Relaxed surfaces of Y2Ti2O7 (Fd-3m)

Miller indices refer to the conventional cell with roughly a = 10.1 Å. A slab's termination, or an adsorbate's site, needn't be the most stable one. Unless it was free, the lattice is the bulk crystal's, which may come from another functional.

A (110) slab (42 O, 12 Ti and 12 Y atoms), relaxed in r2SCAN with the first 22 atoms held:
66
Lattice="7.1378 0 0 0 10.0944 0 0 0 24.5457" pbc="T T F"
O 0.323 3.785 11.219
O 3.246 3.785 11.219
O 3.892 6.309 11.219
O 6.814 6.309 11.219
Ti 1.784 2.524 11.542
Y 5.353 2.524 11.542
Y 1.784 7.571 11.542
Ti 5.353 7.571 11.542
O 0.323 1.262 11.866
O 3.246 1.262 11.866
O 3.892 8.833 11.866
O 6.814 8.833 11.866
Ti 0 0 13.327
Ti 3.569 0 13.327
O 5.353 0.804 13.327
O 1.784 3.328 13.327
O 5.353 3.785 13.327
Y 0 5.047 13.327
Y 3.569 5.047 13.327
O 1.784 6.309 13.327
O 5.353 6.766 13.327
O 1.784 9.29 13.327
O 0.205 1.431 7.635
O 3.364 1.431 7.635
O 3.773 8.664 7.635
O 6.933 8.664 7.635
Ti 1.784 2.347 8.083
Y 5.353 2.727 8.057
Y 1.784 7.368 8.057
Ti 5.353 7.747 8.083
O 0.446 3.806 8.326
O 3.123 3.806 8.326
O 4.015 6.288 8.326
O 6.692 6.288 8.326
Y 0 0 9.377
Y 3.569 0 9.377
Ti 0 5.047 9.602
Ti 3.569 5.047 9.602
O 5.353 1.327 9.684
O 1.784 1.572 9.744
O 5.353 4.178 9.734
O 1.784 5.917 9.734
O 5.353 8.523 9.744
O 1.784 8.768 9.684
O 0.332 1.26 14.825
O 3.237 1.26 14.825
O 3.901 8.834 14.825
O 6.806 8.834 14.825
Y 5.353 2.363 15.033
Y 1.784 7.732 15.033
Ti 1.784 2.393 15.258
Ti 5.353 7.701 15.258
O 0.146 3.734 15.564
O 3.422 3.734 15.564
O 3.715 6.361 15.564
O 6.991 6.361 15.564
Y 0 0 16.729
Y 3.569 0 16.729
Ti 0 5.047 16.772
Ti 3.569 5.047 16.772
O 5.353 1.245 16.878
O 1.784 1.622 16.918
O 5.353 8.473 16.918
O 1.784 8.85 16.878
O 5.353 4.897 17.401
O 1.784 5.197 17.401
